Relaxed surfaces of CrLiV4O12 (C2/c)

Miller indices refer to the conventional cell with roughly a = 13.2 Å, b = 7.0 Å, c = 9.2 Å, beta = 113.0°. A slab's termination, or an adsorbate's site, needn't be the most stable one. Unless it was free, the lattice is the bulk crystal's, which may come from another functional.

A (20-1) slab with O added as an adsorbate (4 Cr, 4 Li, 49 O and 16 V atoms, net moment 10 μB), relaxed in r2SCAN+U with the first 21 atoms held:
73
Lattice="7.0297 0 0 3.5148 8.9601 0 0 0 26.1145" pbc="T T F"
O 2.573 5.382 6.19
O 6.29 5.403 6.219
O 4.399 3.652 6.254
O 7.961 3.257 6.541
O 9.296 8.018 6.663
O 6.544 8.048 6.768
V 2.634 3.45 6.947
V 6.001 3.455 6.91
O 5.9 1.681 6.969
Cr 4.439 0.456 7.144
O 2.997 1.755 7.127
Li 0.861 1.185 7.259
V 2.601 6.548 7.371
V 6.228 6.542 7.415
O 4.418 6.522 7.889
O 7.933 6.21 8.078
O 5.948 3.928 8.455
O 2.696 4.102 8.483
O 4.413 0.124 8.982
O 0.876 0.182 8.983
O 9.688 6.961 9.357
O 6.168 6.695 9.495
V 4.379 6.651 9.927
V 7.979 6.62 10.017
O 1.166 2.567 10.077
O 4.119 2.495 10.168
V 0.918 0.925 10.439
Li 6.088 3.378 10.353
Cr 2.654 3.777 10.381
V 4.366 0.866 10.525
O 4.127 5.136 10.529
O 8.266 5.141 10.715
O 6.155 0.964 10.922
O 2.625 0.63 11.055
O 4.339 7.705 11.288
O 7.982 7.742 11.258
O 2.692 3.382 12.317
O 6.077 3.292 12.376
O 0.892 1.487 12.605
O 4.395 1.138 12.678
O 5.776 5.897 12.889
O 2.896 5.927 13.099
V 2.577 1.152 13.182
V 6.183 1.276 13.196
Cr 4.365 7.301 13.201
Li 8.117 7.691 13.22
O 9.958 8.566 13.473
V 6.074 4.434 13.595
O 5.864 8.477 13.556
V 2.65 4.402 13.676
O 7.89 4.362 14.139
O 4.365 4.089 14.276
O 2.63 1.92 14.632
O 6.127 1.933 14.702
O 4.344 6.985 15.129
O 8.11 7.139 15.14
O 6.115 4.837 15.533
O 2.61 4.532 15.751
V 4.423 4.492 16.231
V 7.822 4.481 16.172
Li 2.74 0.96 16.324
O 0.434 0.333 16.543
O 4.708 0.43 16.645
V 8.057 7.534 16.694
V 4.41 7.572 16.667
O 7.511 2.983 16.81
O 4.757 3.033 16.946
Cr 6.109 1.537 16.994
O 6.111 7.855 17.031
O 9.641 7.374 17.347
O 4.476 5.711 17.397
O 7.733 5.661 17.358
O 6.198 1.496 18.532

A (20-1) slab (4 Cr, 4 Li, 48 O and 16 V atoms, net moment 12 μB), relaxed in r2SCAN+U with the first 21 atoms held:
72
Lattice="7.0297 0 0 3.5148 8.9601 0 0 0 26.1145" pbc="T T F"
O 2.573 5.382 6.19
O 6.29 5.403 6.219
O 4.399 3.652 6.254
O 7.961 3.257 6.541
O 9.296 8.018 6.663
O 6.544 8.048 6.768
V 2.634 3.45 6.947
V 6.001 3.455 6.91
O 5.9 1.681 6.969
Cr 4.439 0.456 7.144
O 2.997 1.755 7.127
Li 0.861 1.185 7.259
V 2.601 6.548 7.371
V 6.228 6.542 7.415
O 4.418 6.522 7.889
O 7.933 6.21 8.078
O 5.948 3.928 8.455
O 2.696 4.102 8.483
O 4.413 0.124 8.982
O 0.876 0.182 8.983
O 9.688 6.961 9.357
O 6.166 6.698 9.497
V 4.379 6.654 9.93
V 7.98 6.623 10.019
O 1.187 2.56 10.058
O 4.107 2.493 10.163
V 0.915 0.941 10.431
Li 5.837 3.6 10.386
Cr 2.647 3.781 10.389
V 4.342 0.863 10.525
O 4.15 5.121 10.523
O 8.264 5.144 10.715
O 2.621 0.611 11.037
O 6.15 0.947 10.966
O 4.337 7.69 11.292
O 7.986 7.737 11.265
O 6.067 3.332 12.347
O 2.687 3.374 12.321
O 4.389 1.16 12.646
O 0.887 1.495 12.575
O 5.792 5.926 12.898
V 6.197 1.242 13.088
O 2.873 5.945 13.089
V 2.595 1.166 13.182
Cr 4.376 7.284 13.225
Li 8.214 7.452 13.226
O 9.945 8.572 13.45
V 6.074 4.446 13.594
O 5.834 8.507 13.556
V 2.645 4.412 13.683
O 7.888 4.369 14.116
O 4.366 4.108 14.256
O 2.633 1.923 14.63
O 6.125 1.983 14.63
O 4.328 6.964 15.13
O 8.108 7.139 15.159
O 6.12 4.857 15.536
O 2.606 4.545 15.724
V 4.423 4.521 16.243
V 7.825 4.526 16.198
Li 2.648 0.917 16.351
O 0.511 0.351 16.484
Cr 6.1 1.652 16.468
O 4.639 0.427 16.644
V 4.39 7.617 16.667
V 8.053 7.613 16.704
O 7.509 3.018 16.844
O 4.758 3.05 16.949
O 6.092 7.812 17.07
O 4.452 5.687 17.424
O 7.762 5.665 17.395
O 9.655 7.415 17.361

A (20-1) slab with O2H added as an adsorbate (4 Cr, 1 H, 4 Li, 50 O and 16 V atoms, net moment 11 μB), relaxed in r2SCAN+U with the first 21 atoms held:
75
Lattice="7.0297 0 0 3.5148 8.9601 0 0 0 26.1145" pbc="T T F"
O 2.573 5.382 6.19
O 6.29 5.403 6.219
O 4.399 3.652 6.254
O 7.961 3.257 6.541
O 9.296 8.018 6.663
O 6.544 8.048 6.768
V 2.634 3.45 6.947
V 6.001 3.455 6.91
O 5.9 1.681 6.969
Cr 4.439 0.456 7.144
O 2.997 1.755 7.127
Li 0.861 1.185 7.259
V 2.601 6.548 7.371
V 6.228 6.542 7.415
O 4.418 6.522 7.889
O 7.933 6.21 8.078
O 5.948 3.928 8.455
O 2.696 4.102 8.483
O 4.413 0.124 8.982
O 0.876 0.182 8.983
O 9.688 6.961 9.357
O 6.166 6.698 9.495
V 4.38 6.654 9.928
V 7.98 6.62 10.018
O 1.181 2.561 10.064
O 4.113 2.491 10.162
V 0.913 0.936 10.435
Li 5.899 3.542 10.381
Cr 2.65 3.778 10.382
V 4.354 0.862 10.527
O 4.147 5.124 10.521
O 8.264 5.141 10.713
O 6.149 0.946 10.954
O 2.621 0.621 11.055
O 4.34 7.696 11.289
O 7.984 7.735 11.264
O 2.694 3.37 12.307
O 6.069 3.312 12.368
O 0.875 1.491 12.588
O 4.395 1.151 12.658
O 5.802 5.923 12.877
V 6.184 1.244 13.141
O 2.883 5.932 13.078
V 2.583 1.162 13.173
Cr 4.378 7.282 13.214
Li 8.247 7.453 13.214
O 9.95 8.558 13.46
V 6.085 4.453 13.588
O 5.826 8.51 13.582
V 2.655 4.398 13.67
O 7.898 4.362 14.106
O 4.379 4.107 14.251
O 2.631 1.963 14.602
O 6.114 1.925 14.688
O 4.337 6.918 15.117
O 8.102 7.065 15.135
O 6.133 4.863 15.528
O 2.619 4.557 15.717
V 4.433 4.528 16.225
V 7.843 4.536 16.18
Li 2.651 0.92 16.264
O 0.537 0.334 16.402
O 4.633 0.409 16.517
Cr 6.142 1.611 16.615
V 4.398 7.595 16.639
V 8.051 7.608 16.659
O 7.542 3.015 16.797
O 4.756 3.06 16.924
O 6.105 7.801 17.049
O 9.657 7.444 17.342
O 4.455 5.699 17.421
O 7.778 5.659 17.397
O 6.146 1.338 18.47
O 7.382 1.279 19.042
H 7.154 1.125 19.974

A (20-1) slab with O2H added as an adsorbate (4 Cr, 1 H, 4 Li, 50 O and 16 V atoms, net moment 11 μB), relaxed in r2SCAN+U with the first 21 atoms held:
75
Lattice="7.0297 0 0 3.5148 8.9601 0 0 0 26.1145" pbc="T T F"
O 2.573 5.382 6.19
O 6.29 5.403 6.219
O 4.399 3.652 6.254
O 7.961 3.257 6.541
O 9.296 8.018 6.663
O 6.544 8.048 6.768
V 2.634 3.45 6.947
V 6.001 3.455 6.91
O 5.9 1.681 6.969
Cr 4.439 0.456 7.144
O 2.997 1.755 7.127
Li 0.861 1.185 7.259
V 2.601 6.548 7.371
V 6.228 6.542 7.415
O 4.418 6.522 7.889
O 7.933 6.21 8.078
O 5.948 3.928 8.455
O 2.696 4.102 8.483
O 4.413 0.124 8.982
O 0.876 0.182 8.983
O 9.688 6.961 9.357
O 6.168 6.697 9.495
V 4.38 6.653 9.928
V 7.98 6.618 10.018
O 1.17 2.562 10.074
O 4.119 2.492 10.163
V 0.917 0.926 10.438
Li 6.043 3.428 10.365
Cr 2.654 3.776 10.383
V 4.358 0.864 10.526
O 4.132 5.133 10.525
O 8.265 5.138 10.714
O 6.154 0.957 10.945
O 2.625 0.626 11.058
O 4.342 7.707 11.287
O 7.988 7.739 11.261
O 2.693 3.368 12.308
O 6.079 3.307 12.367
O 0.878 1.489 12.598
O 4.403 1.155 12.664
O 5.8 5.923 12.867
O 2.887 5.936 13.071
V 2.59 1.164 13.177
V 6.189 1.249 13.154
Cr 4.381 7.287 13.211
Li 8.253 7.453 13.205
O 9.951 8.559 13.459
V 6.082 4.455 13.582
O 5.834 8.509 13.58
V 2.656 4.404 13.666
O 7.898 4.374 14.1
O 4.377 4.103 14.245
O 2.636 1.957 14.609
O 6.127 1.93 14.699
O 4.34 6.92 15.115
O 8.101 7.069 15.126
O 6.124 4.868 15.519
O 2.622 4.561 15.712
V 4.431 4.527 16.223
V 7.839 4.544 16.164
Li 2.644 0.895 16.261
O 0.52 0.316 16.425
O 4.644 0.415 16.524
Cr 6.098 1.617 16.635
V 4.397 7.597 16.639
V 8.048 7.592 16.655
O 7.532 3.03 16.772
O 4.752 3.054 16.928
O 6.111 7.81 17.039
O 9.644 7.425 17.333
O 4.455 5.692 17.42
O 7.764 5.669 17.385
O 6.381 1.375 18.468
O 6.038 2.424 19.272
H 6.513 2.2 20.09

A (20-1) slab with O2H added as an adsorbate (4 Cr, 1 H, 4 Li, 50 O and 16 V atoms, net moment 13 μB), relaxed in r2SCAN+U with the first 21 atoms held:
75
Lattice="7.0297 0 0 3.5148 8.9601 0 0 0 26.1145" pbc="T T F"
O 2.573 5.382 6.19
O 6.29 5.403 6.219
O 4.399 3.652 6.254
O 7.961 3.257 6.541
O 9.296 8.018 6.663
O 6.544 8.048 6.768
V 2.634 3.45 6.947
V 6.001 3.455 6.91
O 5.9 1.681 6.969
Cr 4.439 0.456 7.144
O 2.997 1.755 7.127
Li 0.861 1.185 7.259
V 2.601 6.548 7.371
V 6.228 6.542 7.415
O 4.418 6.522 7.889
O 7.933 6.21 8.078
O 5.948 3.928 8.455
O 2.696 4.102 8.483
O 4.413 0.124 8.982
O 0.876 0.182 8.983
O 9.688 6.961 9.357
O 6.165 6.698 9.498
V 4.379 6.656 9.935
V 7.979 6.621 10.018
O 1.186 2.561 10.053
O 4.108 2.492 10.159
V 0.916 0.942 10.432
Li 5.841 3.598 10.38
Cr 2.647 3.781 10.381
V 4.353 0.864 10.524
O 4.151 5.12 10.521
O 8.264 5.143 10.715
O 6.147 0.945 10.954
O 2.621 0.616 11.052
O 4.338 7.684 11.302
O 7.984 7.737 11.264
O 6.081 3.337 12.34
O 2.688 3.371 12.304
O 0.877 1.487 12.567
O 4.39 1.156 12.65
O 5.797 5.922 12.919
V 6.187 1.241 13.11
O 2.875 5.926 13.09
V 2.582 1.162 13.167
Cr 4.365 7.277 13.242
Li 8.23 7.441 13.208
O 9.935 8.563 13.469
V 6.088 4.436 13.595
O 5.811 8.519 13.592
V 2.664 4.386 13.676
O 7.908 4.362 14.13
O 4.385 4.094 14.252
O 2.634 1.975 14.592
O 6.141 1.985 14.628
O 4.266 6.907 15.14
O 7.94 7.088 15.118
O 6.136 4.849 15.552
O 2.643 4.561 15.736
Li 2.615 0.902 16.249
V 4.451 4.53 16.249
V 7.868 4.564 16.188
O 0.624 0.377 16.383
O 4.707 0.383 16.532
Cr 6.18 1.638 16.531
V 7.874 7.631 16.642
V 4.257 7.628 16.657
O 7.572 3.058 16.828
O 4.772 3.028 16.993
O 6.139 7.814 17.067
O 9.718 7.444 17.316
O 4.504 5.643 17.448
O 7.836 5.719 17.388
H 5.015 2.773 18.484
O 6.218 1.382 18.596
O 5.448 2.227 19.245

A (20-1) slab with O2H added as an adsorbate (4 Cr, 1 H, 4 Li, 50 O and 16 V atoms, net moment 11 μB), relaxed in r2SCAN+U with the first 21 atoms held:
75
Lattice="7.0297 0 0 3.5148 8.9601 0 0 0 26.1145" pbc="T T F"
O 2.573 5.382 6.19
O 6.29 5.403 6.219
O 4.399 3.652 6.254
O 7.961 3.257 6.541
O 9.296 8.018 6.663
O 6.544 8.048 6.768
V 2.634 3.45 6.947
V 6.001 3.455 6.91
O 5.9 1.681 6.969
Cr 4.439 0.456 7.144
O 2.997 1.755 7.127
Li 0.861 1.185 7.259
V 2.601 6.548 7.371
V 6.228 6.542 7.415
O 4.418 6.522 7.889
O 7.933 6.21 8.078
O 5.948 3.928 8.455
O 2.696 4.102 8.483
O 4.413 0.124 8.982
O 0.876 0.182 8.983
O 9.688 6.961 9.357
O 6.165 6.701 9.497
V 4.38 6.658 9.934
V 7.98 6.622 10.017
O 1.189 2.56 10.055
O 4.107 2.493 10.161
V 0.914 0.942 10.432
Li 5.822 3.601 10.381
Cr 2.647 3.781 10.381
V 4.354 0.863 10.525
O 4.153 5.121 10.52
O 8.264 5.144 10.714
O 6.144 0.948 10.953
O 2.62 0.619 11.055
O 4.338 7.688 11.301
O 7.982 7.739 11.263
O 6.079 3.337 12.345
O 2.691 3.369 12.302
O 0.874 1.489 12.57
O 4.392 1.156 12.657
O 5.796 5.929 12.913
V 6.189 1.246 13.125
O 2.885 5.923 13.085
V 2.584 1.167 13.165
Cr 4.364 7.283 13.239
Li 8.203 7.478 13.214
O 9.933 8.563 13.469
V 6.089 4.444 13.592
O 5.812 8.524 13.595
V 2.666 4.388 13.673
O 7.908 4.368 14.121
O 4.389 4.094 14.252
O 2.63 1.986 14.587
O 6.151 1.972 14.65
O 4.259 6.922 15.142
O 7.94 7.068 15.113
O 6.133 4.864 15.546
O 2.648 4.571 15.729
Li 2.614 0.918 16.238
V 4.455 4.534 16.244
V 7.871 4.582 16.177
O 0.628 0.385 16.404
O 4.707 0.381 16.498
Cr 6.181 1.635 16.574
V 7.871 7.631 16.631
V 4.256 7.63 16.661
O 7.573 3.075 16.8
O 4.773 3.034 16.989
O 6.144 7.816 17.061
O 9.711 7.457 17.318
O 4.503 5.651 17.442
O 7.838 5.725 17.389
O 6.276 1.419 18.51
H 5.068 2.806 18.517
O 5.551 2.258 19.233

A (20-1) slab (4 Cr, 4 Li, 48 O and 16 V atoms, net moment 12 μB), relaxed in r2SCAN+U with the first 21 atoms held:
72
Lattice="7.0297 0 0 3.5148 8.9601 0 0 0 26.1145" pbc="T T F"
O 2.573 5.382 6.19
O 6.29 5.403 6.219
O 4.399 3.652 6.254
O 7.961 3.257 6.541
O 9.296 8.018 6.663
O 6.544 8.048 6.768
V 2.634 3.45 6.947
V 6.001 3.455 6.91
O 5.9 1.681 6.969
Cr 4.439 0.456 7.144
O 2.997 1.755 7.127
Li 0.861 1.185 7.259
V 2.601 6.548 7.371
V 6.228 6.542 7.415
O 4.418 6.522 7.889
O 7.933 6.21 8.078
O 5.948 3.928 8.455
O 2.696 4.102 8.483
O 4.413 0.124 8.982
O 0.876 0.182 8.983
O 9.688 6.961 9.357
O 6.165 6.698 9.497
V 4.379 6.656 9.933
V 7.979 6.621 10.018
O 1.19 2.56 10.054
O 4.107 2.494 10.161
V 0.916 0.942 10.431
Li 5.826 3.616 10.387
Cr 2.647 3.782 10.387
V 4.344 0.864 10.524
O 4.151 5.12 10.523
O 8.263 5.144 10.716
O 2.622 0.611 11.041
O 6.148 0.948 10.965
O 4.337 7.687 11.298
O 7.985 7.738 11.262
O 6.08 3.341 12.344
O 2.69 3.371 12.316
O 4.389 1.16 12.649
O 0.883 1.493 12.568
O 5.795 5.932 12.911
V 6.195 1.242 13.086
O 2.871 5.939 13.085
V 2.591 1.167 13.18
Cr 4.366 7.283 13.237
Li 8.214 7.45 13.209
O 9.934 8.57 13.451
V 6.086 4.449 13.595
O 5.812 8.517 13.57
V 2.663 4.404 13.681
O 7.907 4.37 14.125
O 4.383 4.103 14.249
O 2.636 1.94 14.621
O 6.151 1.988 14.627
O 4.249 6.948 15.139
O 7.941 7.171 15.123
O 6.142 4.855 15.537
O 2.632 4.546 15.724
V 7.859 4.54 16.187
Li 2.582 0.941 16.343
V 4.456 4.505 16.25
O 0.593 0.38 16.466
Cr 6.157 1.654 16.465
O 4.731 0.398 16.643
V 4.243 7.605 16.68
V 7.864 7.64 16.665
O 7.547 3.039 16.845
O 4.792 3.022 16.938
O 6.136 7.822 17.081
O 9.704 7.411 17.331
O 4.516 5.648 17.437
O 7.826 5.711 17.365
